Relaxed structures from a DFT study of these cases:
- AlCl3 adsorbed on a full inhibitor layer of butanethiol (bound by BuSH → C4H9S* + ½ H2; 6.1 per nm²) on bare Cu(111)
- the reaction [C4H9S]* + AlCl3 → Cl* + [C4H9S]AlCl2 at a full inhibitor layer of butanethiol (bound by BuSH → C4H9S* + ½ H2; 6.1 per nm²) on bare Cu(111)
- AlCl3 adsorbed on a full inhibitor layer of butanethiol (bound by BuSH → C4H9S* + ½ H2; 6.1 per nm²), less one molecule per cell, on bare Cu(111)
- the reaction [C4H9S]* + AlCl3 → Cl* + [C4H9S]AlCl2* at a full inhibitor layer of butanethiol (bound by BuSH → C4H9S* + ½ H2; 6.1 per nm²), less one molecule per cell, on bare Cu(111)

They can include metastable forms and reference structures, such as a clean host or a free molecule. Learned potentials proposed many of the starting structures, and made any amorphous part.

A slab (C32ClCu108H72S8), relaxed in r2SCAN+rVV10 with the first 54 atoms held:
221
Lattice="13.0813 0 0 -6.5407 11.3288 0 0 0 30" pbc="T T F"
Cu 2.907 0 6
Cu 7.267 0 6
Cu 11.628 0 6
Cu 0.727 1.259 6
Cu 5.087 1.259 6
Cu 9.448 1.259 6
Cu -1.454 2.518 6
Cu 2.907 2.518 6
Cu 7.267 2.518 6
Cu 0.727 3.776 6
Cu 5.087 3.776 6
Cu 9.448 3.776 6
Cu -1.454 5.035 6
Cu 2.907 5.035 6
Cu 7.267 5.035 6
Cu -3.634 6.294 6
Cu 0.727 6.294 6
Cu 5.087 6.294 6
Cu -1.454 7.553 6
Cu 2.907 7.553 6
Cu 7.267 7.553 6
Cu -3.634 8.811 6
Cu 0.727 8.811 6
Cu 5.087 8.811 6
Cu -5.814 10.07 6
Cu -1.453 10.07 6
Cu 2.907 10.07 6
Cu 1.454 0 8.056
Cu 5.814 0 8.056
Cu 10.174 0 8.056
Cu -0.727 1.259 8.056
Cu 3.634 1.259 8.056
Cu 7.994 1.259 8.056
Cu 1.454 2.518 8.056
Cu 5.814 2.518 8.056
Cu 10.174 2.518 8.056
Cu -0.727 3.776 8.056
Cu 3.634 3.776 8.056
Cu 7.994 3.776 8.056
Cu -2.907 5.035 8.056
Cu 1.454 5.035 8.056
Cu 5.814 5.035 8.056
Cu -0.727 6.294 8.056
Cu 3.634 6.294 8.056
Cu 7.994 6.294 8.056
Cu -2.907 7.553 8.056
Cu 1.454 7.553 8.056
Cu 5.814 7.553 8.056
Cu -5.087 8.811 8.056
Cu -0.727 8.811 8.056
Cu 3.634 8.811 8.056
Cu -2.907 10.07 8.056
Cu 1.454 10.07 8.056
Cu 5.814 10.07 8.056
Cu 2.163 1.249 10.131
Cu 6.526 1.244 10.121
Cu 10.902 1.246 10.12
Cu 0.005 2.525 10.122
Cu 4.356 2.522 10.079
Cu 8.721 2.506 10.1
Cu 10.895 3.742 10.126
Cu 2.166 3.768 10.144
Cu 6.547 3.76 10.1
Cu -0.009 5.023 10.092
Cu 4.33 5.017 10.078
Cu 8.71 5.019 10.086
Cu -2.192 6.294 10.113
Cu 2.166 6.292 10.11
Cu 6.523 6.273 10.104
Cu -0.003 7.528 10.095
Cu 4.353 7.534 10.092
Cu 8.711 7.534 10.088
Cu -2.192 8.801 10.119
Cu 2.16 8.814 10.138
Cu 6.517 8.812 10.116
Cu -4.364 10.063 10.107
Cu 0 10.07 10.09
Cu 4.347 10.059 10.102
Cu -6.532 11.313 10.108
Cu -2.186 11.309 10.088
Cu 2.184 11.318 10.121
Cu 5.056 1.269 12.117
Cu 2.912 2.587 12.149
Cu 7.252 2.55 12.131
Cu 5.145 3.756 12.105
Cu 9.458 3.772 12.149
Cu -1.472 5.019 12.094
Cu 7.273 5.036 12.148
Cu -3.633 6.292 12.135
Cu 5.064 6.275 12.134
Cu 2.871 7.526 12.128
Cu 7.216 7.499 12.09
Cu -3.614 8.775 12.138
Cu -1.455 10.119 12.122
Cu -3.633 11.267 12.144
Cu 0.698 11.272 12.144
Cu 5.086 11.264 12.106
Cu 0.735 1.268 12.168
Cu 9.509 1.274 12.153
Cu -1.449 2.56 12.201
Cu 0.738 3.79 12.226
Cu 2.902 5.067 12.167
Cu 0.735 6.307 12.168
Cu -1.458 7.47 12.156
Cu 0.686 8.793 12.155
Cu 5.075 8.779 12.164
Cu -5.826 10.091 12.168
Cu 2.887 10.105 12.196
S 8.021 1.207 13.832
S -0.733 1.278 13.942
S 3.429 1.266 13.911
S 4.528 4.9 13.927
S -1.006 8.848 13.916
S -5.05 8.864 13.884
S 0.269 5.135 14.033
S 3.631 8.863 13.955
Cl 8.75 5.086 14.07
H 6.356 6.254 14.805
H 5.43 2.131 14.949
H 5.327 0.362 15.085
H 0.848 9.812 15.122
C 4.767 1.297 15.189
H 1.21 1.903 15.23
C 5.432 5.855 15.228
H 2.228 5.997 15.157
H 0.845 8.047 15.237
H -3.295 9.854 15.193
C 0.217 8.938 15.3
H 5.604 8.885 15.346
H 4.807 10.462 15.312
C 0.138 1.946 15.437
H 2.07 4.252 15.374
C 1.522 5.197 15.395
C 4.637 9.388 15.421
C -4.347 9.647 15.403
H -0.169 2.993 15.491
H 4.772 6.688 15.475
H -4.873 10.596 15.528
H 9.29 0.174 15.583
C 8.553 0.98 15.587
H 10.039 2.521 15.667
H 8.416 3.086 15.98
H 7.661 0.646 16.125
H 6.319 4.126 16.125
C 9.105 2.259 16.179
C 5.701 4.977 16.434
H -3.94 7.811 16.429
H 0.022 0.129 16.589
C 4.145 1.448 16.563
H 3.572 2.383 16.591
C -4.525 8.724 16.59
C -0.54 9.023 16.614
H -1.222 9.88 16.578
H 3.427 0.638 16.732
C -0.231 1.189 16.697
C 0.858 5.422 16.74
H 3.704 7.959 16.728
H -1.178 8.136 16.72
H 7.509 8.408 16.652
C 3.903 9.037 16.701
H 2.92 9.519 16.702
H 11.766 1.232 16.841
H 4.755 4.565 16.806
H 0.375 6.404 16.759
H 0.055 4.693 16.889
H 7.394 6.058 17.19
H 5.898 2.261 17.509
C 6.407 5.746 17.546
H 5.753 0.521 17.656
C 5.179 1.454 17.684
C 9.332 2.143 17.684
H 2.669 6.046 17.729
H 0.964 10.071 17.746
H 1.558 1.647 17.801
H 11.034 3.478 17.787
H 2.346 4.327 17.838
H 5.85 6.668 17.756
H 1.096 8.328 17.83
C 0.372 9.151 17.829
H 9.912 1.24 17.909
C 0.476 1.759 17.925
C 1.867 5.313 17.882
H 5.696 9.058 17.897
C -4.122 9.384 17.905
H -3.07 9.682 17.856
H 0.29 2.837 17.979
H 9.484 4.281 18.005
C 4.671 9.443 17.955
H -4.696 10.309 18.032
H 4.76 10.532 17.986
H 8.365 2.007 18.184
C 10.043 3.371 18.238
H 7.101 4.01 18.647
C 6.544 4.932 18.826
H -3.783 7.536 18.987
C 4.532 1.62 19.052
H 3.966 2.555 19.103
C -4.343 8.469 19.102
C -0.405 9.158 19.139
H 0.221 0.03 19.22
C 0.033 1.107 19.228
H 5.562 4.653 19.219
H 3.928 7.854 19.233
H 7.682 8.205 19.202
H -1.017 8.258 19.235
C 4.004 8.945 19.23
H -1.078 10.018 19.194
H 3.834 0.803 19.256
H 10.167 3.318 19.322
C 1.232 5.516 19.25
H 0.78 6.507 19.331
H 2.991 9.345 19.324
H 12.043 1.252 19.393
H 0.442 4.78 19.427
H 7.07 5.492 19.602
H 5.275 1.637 19.853
H -4.023 8.939 20.034
H 0.262 9.203 20.002
H 0.563 1.532 20.083
H 1.965 5.418 20.053
H 4.564 9.243 20.119

A molecule (AlC4Cl2H9S), relaxed in r2SCAN+rVV10:
17
AlC4Cl2H9S
C -0.66 0.818 2.208
C -0.232 0.118 0.926
C -0.957 0.658 -0.298
C -0.589 -0.027 -1.605
S 1.128 0.366 -2.165
H -1.731 0.691 2.385
H -0.13 0.422 3.075
H -0.459 1.89 2.154
H -0.414 -0.959 1.008
H 0.848 0.243 0.79
H -2.037 0.529 -0.158
H -0.782 1.735 -0.388
H -1.223 0.322 -2.419
H -0.705 -1.109 -1.529
Al 2.26 -1.338 -1.52
Cl 1.356 -3.047 -0.738
Cl 4.328 -1.309 -1.727

A slab (AlC32Cl3Cu108H72S8), relaxed in r2SCAN+rVV10 with the first 54 atoms held:
224
Lattice="13.0813 0 0 -6.5407 11.3288 0 0 0 30" pbc="T T F"
Cu 2.907 0 6
Cu 7.267 0 6
Cu 11.628 0 6
Cu 0.727 1.259 6
Cu 5.087 1.259 6
Cu 9.448 1.259 6
Cu -1.454 2.518 6
Cu 2.907 2.518 6
Cu 7.267 2.518 6
Cu 0.727 3.776 6
Cu 5.087 3.776 6
Cu 9.448 3.776 6
Cu -1.454 5.035 6
Cu 2.907 5.035 6
Cu 7.267 5.035 6
Cu -3.634 6.294 6
Cu 0.727 6.294 6
Cu 5.087 6.294 6
Cu -1.454 7.553 6
Cu 2.907 7.553 6
Cu 7.267 7.553 6
Cu -3.634 8.811 6
Cu 0.727 8.811 6
Cu 5.087 8.811 6
Cu -5.814 10.07 6
Cu -1.453 10.07 6
Cu 2.907 10.07 6
Cu 1.454 0 8.056
Cu 5.814 0 8.056
Cu 10.174 0 8.056
Cu -0.727 1.259 8.056
Cu 3.634 1.259 8.056
Cu 7.994 1.259 8.056
Cu 1.454 2.518 8.056
Cu 5.814 2.518 8.056
Cu 10.174 2.518 8.056
Cu -0.727 3.776 8.056
Cu 3.634 3.776 8.056
Cu 7.994 3.776 8.056
Cu -2.907 5.035 8.056
Cu 1.454 5.035 8.056
Cu 5.814 5.035 8.056
Cu -0.727 6.294 8.056
Cu 3.634 6.294 8.056
Cu 7.994 6.294 8.056
Cu -2.907 7.553 8.056
Cu 1.454 7.553 8.056
Cu 5.814 7.553 8.056
Cu -5.087 8.811 8.056
Cu -0.727 8.811 8.056
Cu 3.634 8.811 8.056
Cu -2.907 10.07 8.056
Cu 1.454 10.07 8.056
Cu 5.814 10.07 8.056
Cu 2.171 1.248 10.141
Cu 6.529 1.244 10.134
Cu 10.886 1.244 10.139
Cu -0.009 2.502 10.074
Cu 4.358 2.524 10.117
Cu 8.718 2.522 10.105
Cu 2.186 3.747 10.093
Cu 6.522 3.745 10.106
Cu 10.893 3.745 10.095
Cu -0.032 5.024 10.078
Cu 4.356 5.024 10.102
Cu 8.722 5.024 10.104
Cu -2.191 6.302 10.093
Cu 2.185 6.3 10.09
Cu 6.521 6.302 10.104
Cu -0.008 7.545 10.076
Cu 4.358 7.523 10.117
Cu 8.72 7.526 10.107
Cu -2.194 8.805 10.138
Cu 2.17 8.802 10.139
Cu 6.53 8.805 10.134
Cu -4.36 10.063 10.094
Cu 0.002 10.063 10.102
Cu 4.364 10.065 10.094
Cu -2.177 11.315 10.095
Cu 2.181 11.315 10.094
Cu 6.544 11.313 10.103
Cu 5.092 1.28 12.147
Cu -1.433 2.564 12.147
Cu 0.725 3.801 12.083
Cu -1.444 5.026 12.101
Cu 2.862 5.026 12.098
Cu 7.284 5.025 12.06
Cu 0.726 6.25 12.083
Cu -1.435 7.485 12.145
Cu 5.089 8.774 12.144
Cu -5.807 10.117 12.143
Cu -1.446 10.119 12.147
Cu 2.911 10.117 12.129
Cu -3.629 11.267 12.133
Cu 0.735 11.262 12.141
Cu 0.726 1.287 12.158
Cu 9.452 1.268 12.152
Cu 2.874 2.599 12.191
Cu 7.271 2.581 12.157
Cu 5.087 3.783 12.21
Cu 9.474 3.755 12.184
Cu -3.609 6.297 12.186
Cu 5.088 6.271 12.208
Cu 2.874 7.453 12.183
Cu 7.268 7.469 12.154
Cu -3.628 8.788 12.154
Cu 0.725 8.766 12.159
Cu 5.095 11.262 12.151
S 3.569 1.245 13.887
S 12.272 1.241 13.92
S 7.908 1.252 13.901
S -0.822 8.796 13.916
S 3.552 8.808 13.88
S 7.912 8.781 13.899
S 10.057 5.027 14.033
S 5.01 5.032 14.123
H 7.199 4.129 14.624
H 7.211 5.899 14.637
H -0.856 4.14 14.659
H -0.863 5.914 14.684
C -1.423 5.021 14.975
C 6.654 5.016 14.962
H 1.018 0.385 15.24
H 9.761 0.507 15.245
H 5.389 0.549 15.288
H 0.928 2.148 15.323
H 5.211 2.316 15.258
H 9.563 2.268 15.311
H -3.521 7.748 15.306
H 5.185 7.731 15.26
H 0.868 7.802 15.32
C 4.663 8.687 15.35
H -3.355 9.515 15.297
H 5.391 9.497 15.269
H 1.015 9.564 15.271
C 0.339 1.229 15.375
C 9.033 1.312 15.37
C 4.673 1.371 15.365
C -4.069 8.692 15.385
C 0.307 8.738 15.383
C -1.668 4.996 16.471
C 6.524 5.002 16.473
H 7.695 0.217 16.643
C 3.862 1.312 16.645
H 3.086 7.97 16.609
C 3.836 8.769 16.618
H 3.285 9.717 16.634
H -1.07 9.787 16.645
H 12.043 0.196 16.652
H 3.276 0.384 16.661
C -0.46 1.129 16.661
C 8.235 1.172 16.653
H 11.885 1.941 16.699
H 7.468 1.953 16.698
H 3.14 2.136 16.658
H -2.274 4.121 16.734
H 8.431 4.066 16.748
H -1.253 8.044 16.687
H 7.454 7.967 16.676
C -4.889 8.777 16.659
C -0.506 8.846 16.659
H -5.46 9.714 16.659
H 5.922 4.143 16.791
H 8.492 5.804 16.766
H -2.255 5.874 16.768
H 5.978 5.891 16.811
H 0.222 4.085 16.945
H 0.254 5.831 16.966
C 7.903 4.95 17.12
C -0.357 4.966 17.248
H 1.192 0.406 17.839
H 9.918 0.502 17.817
H 5.497 0.59 17.845
H 1.146 9.539 17.845
C 0.418 1.178 17.908
C 9.119 1.249 17.895
C 4.74 1.381 17.892
H 0.952 2.133 17.939
H 9.624 2.223 17.919
H 5.292 2.327 17.894
H -3.491 7.748 17.93
H 5.218 7.693 17.874
C 4.682 8.647 17.882
C -4.02 8.708 17.911
C 0.351 8.789 17.92
H 5.449 9.426 17.906
H -3.244 9.48 17.855
H 0.852 7.814 17.972
Cl 3.257 5.326 18.386
C 7.86 4.939 18.638
C -0.583 4.952 18.753
H -1.202 4.1 19.045
H 7.27 4.098 19.012
H 7.398 5.849 19.026
H 8.863 4.864 19.069
H -1.1 5.858 19.079
H 2.946 8.081 19.051
C 3.825 8.751 19.135
H 12.2 0.024 19.212
H 7.856 0.063 19.207
H 3.398 0.306 19.219
C -0.378 0.996 19.193
C 8.341 1.043 19.188
C 3.939 1.256 19.181
C -4.819 8.879 19.197
C -0.46 9.021 19.188
H -5.314 9.853 19.225
H -0.949 9.998 19.167
H 7.555 1.794 19.296
H 11.932 1.763 19.29
H 3.203 2.06 19.261
H 0.357 4.89 19.304
H 7.489 8.112 19.287
H -1.241 8.265 19.296
H 3.348 9.728 19.251
H 0.265 1.054 20.074
H 8.991 1.114 20.063
H 4.587 1.305 20.059
H 4.4 8.593 20.056
H -4.179 8.807 20.078
H 0.167 8.977 20.081
Al 3.51 6.387 20.171
Cl 5.367 6.257 21.111
Cl 1.838 6.771 21.355

A slab (AlC32Cl3Cu108H72S8), relaxed in r2SCAN+rVV10 with the first 54 atoms held:
224
Lattice="13.0813 0 0 -6.5407 11.3288 0 0 0 30" pbc="T T F"
Cu 2.907 0 6
Cu 7.267 0 6
Cu 11.628 0 6
Cu 0.727 1.259 6
Cu 5.087 1.259 6
Cu 9.448 1.259 6
Cu -1.454 2.518 6
Cu 2.907 2.518 6
Cu 7.267 2.518 6
Cu 0.727 3.776 6
Cu 5.087 3.776 6
Cu 9.448 3.776 6
Cu -1.454 5.035 6
Cu 2.907 5.035 6
Cu 7.267 5.035 6
Cu -3.634 6.294 6
Cu 0.727 6.294 6
Cu 5.087 6.294 6
Cu -1.454 7.553 6
Cu 2.907 7.553 6
Cu 7.267 7.553 6
Cu -3.634 8.811 6
Cu 0.727 8.811 6
Cu 5.087 8.811 6
Cu -5.814 10.07 6
Cu -1.453 10.07 6
Cu 2.907 10.07 6
Cu 1.454 0 8.056
Cu 5.814 0 8.056
Cu 10.174 0 8.056
Cu -0.727 1.259 8.056
Cu 3.634 1.259 8.056
Cu 7.994 1.259 8.056
Cu 1.454 2.518 8.056
Cu 5.814 2.518 8.056
Cu 10.174 2.518 8.056
Cu -0.727 3.776 8.056
Cu 3.634 3.776 8.056
Cu 7.994 3.776 8.056
Cu -2.907 5.035 8.056
Cu 1.454 5.035 8.056
Cu 5.814 5.035 8.056
Cu -0.727 6.294 8.056
Cu 3.634 6.294 8.056
Cu 7.994 6.294 8.056
Cu -2.907 7.553 8.056
Cu 1.454 7.553 8.056
Cu 5.814 7.553 8.056
Cu -5.087 8.811 8.056
Cu -0.727 8.811 8.056
Cu 3.634 8.811 8.056
Cu -2.907 10.07 8.056
Cu 1.454 10.07 8.056
Cu 5.814 10.07 8.056
Cu 2.17 1.249 10.137
Cu 6.53 1.245 10.131
Cu 10.886 1.244 10.138
Cu -0.008 2.502 10.072
Cu 4.359 2.524 10.113
Cu 8.721 2.523 10.103
Cu 2.186 3.749 10.089
Cu 6.525 3.746 10.101
Cu 10.893 3.747 10.094
Cu -0.032 5.025 10.076
Cu 4.358 5.025 10.099
Cu 8.722 5.025 10.104
Cu -2.189 6.303 10.092
Cu 2.186 6.301 10.089
Cu 6.523 6.303 10.101
Cu -0.007 7.546 10.073
Cu 4.359 7.524 10.116
Cu 8.721 7.526 10.103
Cu -2.193 8.806 10.135
Cu 2.172 8.802 10.137
Cu 6.53 8.806 10.132
Cu -4.36 10.063 10.09
Cu 0.004 10.064 10.1
Cu 4.365 10.065 10.092
Cu -2.176 11.315 10.091
Cu 2.183 11.315 10.093
Cu 6.544 11.313 10.102
Cu 5.09 1.277 12.141
Cu -1.435 2.568 12.143
Cu 0.726 3.801 12.08
Cu -1.444 5.028 12.1
Cu 2.863 5.027 12.093
Cu 7.281 5.027 12.06
Cu 0.727 6.251 12.079
Cu -1.433 7.488 12.141
Cu 7.27 7.471 12.149
Cu -3.629 8.787 12.147
Cu 5.091 8.774 12.143
Cu -5.805 10.117 12.141
Cu -1.444 10.116 12.145
Cu 2.914 10.114 12.129
Cu -3.628 11.266 12.123
Cu 0.737 11.262 12.137
Cu 5.095 11.262 12.147
Cu 0.726 1.287 12.156
Cu 9.451 1.267 12.152
Cu 2.876 2.599 12.183
Cu 7.272 2.581 12.152
Cu 5.09 3.778 12.2
Cu 9.473 3.758 12.181
Cu -3.608 6.298 12.185
Cu 5.089 6.272 12.205
Cu 2.875 7.454 12.186
Cu 0.727 8.766 12.154
S 3.559 1.241 13.879
S 7.898 1.26 13.898
S 12.265 1.257 13.912
S -0.811 8.808 13.916
S 3.563 8.802 13.883
S 7.91 8.792 13.896
S 10.044 5.03 14.034
S 5.025 5.017 14.108
H -0.848 4.186 14.66
H 7.225 4.154 14.654
H 7.202 5.926 14.657
H -0.898 5.961 14.692
C 6.656 5.032 14.975
C -1.436 5.052 14.978
H 5.198 7.71 15.249
H -3.312 9.534 15.234
H 1.026 9.64 15.238
H 1.026 0.487 15.264
H 9.725 0.528 15.284
H 5.391 0.553 15.278
H 0.864 2.248 15.331
H 5.185 2.319 15.267
H 9.554 2.295 15.296
H -3.521 7.773 15.309
H 0.922 7.876 15.311
H 5.401 9.475 15.276
C 0.312 1.305 15.384
C 9.01 1.349 15.377
C 4.662 1.363 15.356
C -4.045 8.733 15.364
C 4.674 8.663 15.357
C 0.34 8.799 15.37
C -1.685 5.019 16.473
C 6.482 5.031 16.481
H 12.03 0.228 16.637
H 3.278 0.336 16.635
C 3.835 1.281 16.624
H 3.09 2.084 16.622
C 3.868 8.734 16.64
C -4.838 8.883 16.648
H -5.373 9.841 16.637
H -1.034 9.832 16.65
H 7.625 0.323 16.655
C -0.503 1.178 16.657
C 8.197 1.259 16.655
H 11.818 1.967 16.687
H 7.46 2.071 16.681
H -2.241 4.111 16.737
H 3.133 7.922 16.654
H -1.19 8.087 16.699
H 7.472 8.105 16.7
C -0.455 8.899 16.658
H 3.299 9.671 16.659
H 5.938 4.132 16.793
H -2.322 5.863 16.762
H 5.854 5.878 16.783
H 8.362 5.997 16.844
H 0.267 4.24 16.943
H 8.449 4.258 16.864
H 0.166 5.984 16.985
C 7.831 5.103 17.187
C -0.377 5.071 17.255
H 1.161 0.511 17.843
H 9.844 0.542 17.839
H 5.518 9.429 17.836
H -3.157 9.562 17.809
H 1.191 9.637 17.835
H 5.45 0.605 17.899
C 0.35 1.244 17.921
C 9.075 1.321 17.902
C 4.684 1.386 17.888
H 5.222 2.34 17.889
H 9.614 2.276 17.917
H 5.287 7.694 17.882
H -3.432 7.838 17.9
H 0.976 7.905 17.922
C 4.749 8.649 17.884
C -3.948 8.806 17.886
C 0.428 8.853 17.901
H 0.83 2.229 17.983
Cl 3.312 4.733 18.505
C 7.703 5.111 18.701
C -0.604 5.022 18.759
H 7.076 5.94 19.04
C 3.833 1.27 19.144
H 2.96 1.949 19.072
H -1.077 4.081 19.053
H 7.234 4.193 19.061
H -1.263 5.834 19.079
H 7.772 0.192 19.221
H 3.354 0.292 19.249
C -0.46 0.983 19.185
C 8.284 1.158 19.193
H 8.676 5.202 19.191
C 3.955 8.783 19.176
C -4.721 8.993 19.185
C -0.366 9.013 19.19
H 3.428 9.74 19.218
H -5.229 9.961 19.208
H -0.891 9.973 19.215
H 5.614 11.324 19.154
H 11.822 1.719 19.296
H 7.526 1.938 19.293
H 0.332 5.11 19.313
H 3.208 7.989 19.258
H -1.119 8.227 19.287
H 7.595 8.222 19.298
H 0.163 1.035 20.079
H 8.934 1.214 20.069
H 4.417 1.415 20.061
H 4.606 8.721 20.052
H -4.062 8.937 20.054
H 0.282 8.966 20.068
Al 3.508 3.632 20.271
Cl 5.339 3.704 21.266
Cl 1.798 3.215 21.387

A slab (AlC32Cl3Cu108H72S8), relaxed in r2SCAN+rVV10 with the first 54 atoms held:
224
Lattice="13.0813 0 0 -6.5407 11.3288 0 0 0 30" pbc="T T F"
Cu 2.907 0 6
Cu 7.267 0 6
Cu 11.628 0 6
Cu 0.727 1.259 6
Cu 5.087 1.259 6
Cu 9.448 1.259 6
Cu -1.454 2.518 6
Cu 2.907 2.518 6
Cu 7.267 2.518 6
Cu 0.727 3.776 6
Cu 5.087 3.776 6
Cu 9.448 3.776 6
Cu -1.454 5.035 6
Cu 2.907 5.035 6
Cu 7.267 5.035 6
Cu -3.634 6.294 6
Cu 0.727 6.294 6
Cu 5.087 6.294 6
Cu -1.454 7.553 6
Cu 2.907 7.553 6
Cu 7.267 7.553 6
Cu -3.634 8.811 6
Cu 0.727 8.811 6
Cu 5.087 8.811 6
Cu -5.814 10.07 6
Cu -1.453 10.07 6
Cu 2.907 10.07 6
Cu 1.454 0 8.056
Cu 5.814 0 8.056
Cu 10.174 0 8.056
Cu -0.727 1.259 8.056
Cu 3.634 1.259 8.056
Cu 7.994 1.259 8.056
Cu 1.454 2.518 8.056
Cu 5.814 2.518 8.056
Cu 10.174 2.518 8.056
Cu -0.727 3.776 8.056
Cu 3.634 3.776 8.056
Cu 7.994 3.776 8.056
Cu -2.907 5.035 8.056
Cu 1.454 5.035 8.056
Cu 5.814 5.035 8.056
Cu -0.727 6.294 8.056
Cu 3.634 6.294 8.056
Cu 7.994 6.294 8.056
Cu -2.907 7.553 8.056
Cu 1.454 7.553 8.056
Cu 5.814 7.553 8.056
Cu -5.087 8.811 8.056
Cu -0.727 8.811 8.056
Cu 3.634 8.811 8.056
Cu -2.907 10.07 8.056
Cu 1.454 10.07 8.056
Cu 5.814 10.07 8.056
Cu 6.536 1.25 10.115
Cu 10.897 1.244 10.119
Cu 2.178 1.255 10.127
Cu 0.011 2.517 10.08
Cu 4.36 2.525 10.118
Cu 8.721 2.523 10.081
Cu 2.2 3.748 10.117
Cu -2.172 3.762 10.106
Cu 6.526 3.771 10.133
Cu -0.019 5.022 10.078
Cu 4.33 5.025 10.123
Cu 8.693 5.017 10.087
Cu -2.197 6.272 10.124
Cu 2.191 6.295 10.096
Cu 6.524 6.295 10.109
Cu -0.008 7.537 10.087
Cu 4.35 7.536 10.1
Cu 8.718 7.529 10.099
Cu -2.201 8.804 10.127
Cu 2.164 8.801 10.14
Cu 6.53 8.807 10.133
Cu -4.365 10.056 10.102
Cu -0.006 10.058 10.11
Cu 4.358 10.069 10.09
Cu -2.175 11.31 10.099
Cu 2.177 11.316 10.084
Cu 6.549 11.31 10.108
Cu 0.739 1.286 12.145
Cu 5.131 1.271 12.121
Cu 9.459 1.282 12.118
Cu -1.42 2.565 12.121
Cu 7.276 2.592 12.14
Cu 0.764 3.792 12.122
Cu 9.524 3.76 12.109
Cu 0.744 6.275 12.101
Cu 5.071 6.318 12.15
Cu -1.48 7.476 12.118
Cu 7.25 7.516 12.141
Cu 5.091 8.793 12.137
Cu 2.889 10.133 12.122
Cu -3.655 11.28 12.105
Cu 0.724 11.254 12.127
Cu 5.077 11.258 12.139
Cu 2.898 2.547 12.246
Cu 5.087 3.775 12.192
Cu -1.411 5.033 12.187
Cu 2.816 5.028 12.224
Cu 7.23 5.072 12.17
Cu 9.435 6.256 12.157
Cu 2.877 7.489 12.188
Cu -3.636 8.77 12.18
Cu 0.721 8.764 12.176
Cu -5.812 10.115 12.179
Cu -1.482 10.104 12.173
S 3.771 1.197 13.897
S 12.31 1.179 13.86
S 7.928 1.267 13.85
S 8.705 4.848 13.908
S -0.762 8.877 13.902
S 3.615 8.943 13.862
S 7.953 8.863 13.947
S 4.656 5.106 13.98
Al 1.413 5.058 14.41
Cl -0.849 4.807 14.523
H -2.876 6.432 14.965
H 9.72 2.288 15.085
H 1.195 1.386 15.22
H 5.72 1.698 15.211
H 6.442 6.173 15.192
H 5.266 10.033 15.201
H 9.685 0.528 15.293
C 9.073 1.432 15.292
C 9.307 5.907 15.294
H 1.057 9.562 15.301
H -0.257 10.759 15.29
C 0.256 0.857 15.363
C 4.653 1.832 15.397
H 4.419 2.895 15.418
C 5.792 5.328 15.43
H 5.309 8.276 15.413
H -3.24 8.664 15.422
C 4.654 9.149 15.383
C -0.023 9.698 15.389
H -3.842 10.326 15.36
H -6.093 11.114 15.361
H 6.406 4.425 15.471
H 8.515 6.638 15.454
C -4.139 9.28 15.465
Cl 1.648 6.831 15.615
Cl 1.963 3.598 15.916
H 10.314 4.304 16.289
H -0.753 2.377 16.484
H 7.697 2.53 16.511
C 9.579 5.076 16.532
C -0.482 1.323 16.603
C 8.285 1.606 16.575
H -0.449 8.001 16.614
C 3.815 9.273 16.641
H 3.186 10.167 16.579
H 4.542 0.101 16.671
H 7.567 0.787 16.679
H 11.663 0.763 16.697
H 3.092 1.094 16.67
C 4.186 1.136 16.66
C 5.023 5.542 16.718
H 4.503 6.505 16.693
H 3.136 8.422 16.708
C -4.946 9.027 16.727
C -0.568 9.086 16.662
H -1.638 9.291 16.74
H 7.222 9.627 16.711
H 8.663 4.563 16.847
H 4.235 4.791 16.814
H 7.8 7.984 16.754
H -2.18 6.592 17.282
H 9.934 2.436 17.686
C -2.97 5.94 17.672
C 9.185 1.648 17.806
H 1.217 1.82 17.812
H 6.744 6.224 17.832
H 1.227 9.516 17.761
H 0.752 0.135 17.911
H 9.745 0.709 17.868
C 0.354 1.153 17.87
C 4.666 1.87 17.91
H 5.755 1.974 17.875
H 4.256 2.884 17.893
H 6.463 4.497 17.92
C 5.954 5.468 17.926
H 5.334 8.454 17.923
C 4.669 9.325 17.904
C 0.146 9.612 17.904
H 5.324 10.202 17.877
H -3.769 6.596 18.031
H -3.246 8.73 18.007
C -4.155 9.334 17.997
H -3.827 10.377 17.977
H -0.056 10.684 18.02
H -1.568 4.517 18.49
C -2.419 5.116 18.825
C -0.433 1.441 19.142
C 8.411 1.861 19.098
H -0.833 2.457 19.134
H 7.861 2.807 19.077
H -0.036 7.801 19.07
C 4.257 1.174 19.201
H 9.907 4.435 19.225
C 5.216 5.648 19.245
H 3.168 8.479 19.221
C -0.267 8.865 19.165
C 3.826 9.351 19.173
H 3.19 10.24 19.21
H 4.658 0.158 19.251
H 11.804 0.756 19.253
H 3.168 1.103 19.279
H 7.683 1.061 19.261
H 4.725 6.622 19.292
H 7.794 8.025 19.31
H -1.342 8.955 19.345
C -4.953 9.066 19.267
H 7.237 9.696 19.32
H 4.44 4.886 19.361
H -2.076 5.753 19.643
H 0.197 1.339 20.029
H 9.08 1.885 19.961
H 0.252 9.247 20.046
H 4.618 1.718 20.076
H 5.893 5.573 20.099
H 4.452 9.352 20.068
H -4.353 9.261 20.158
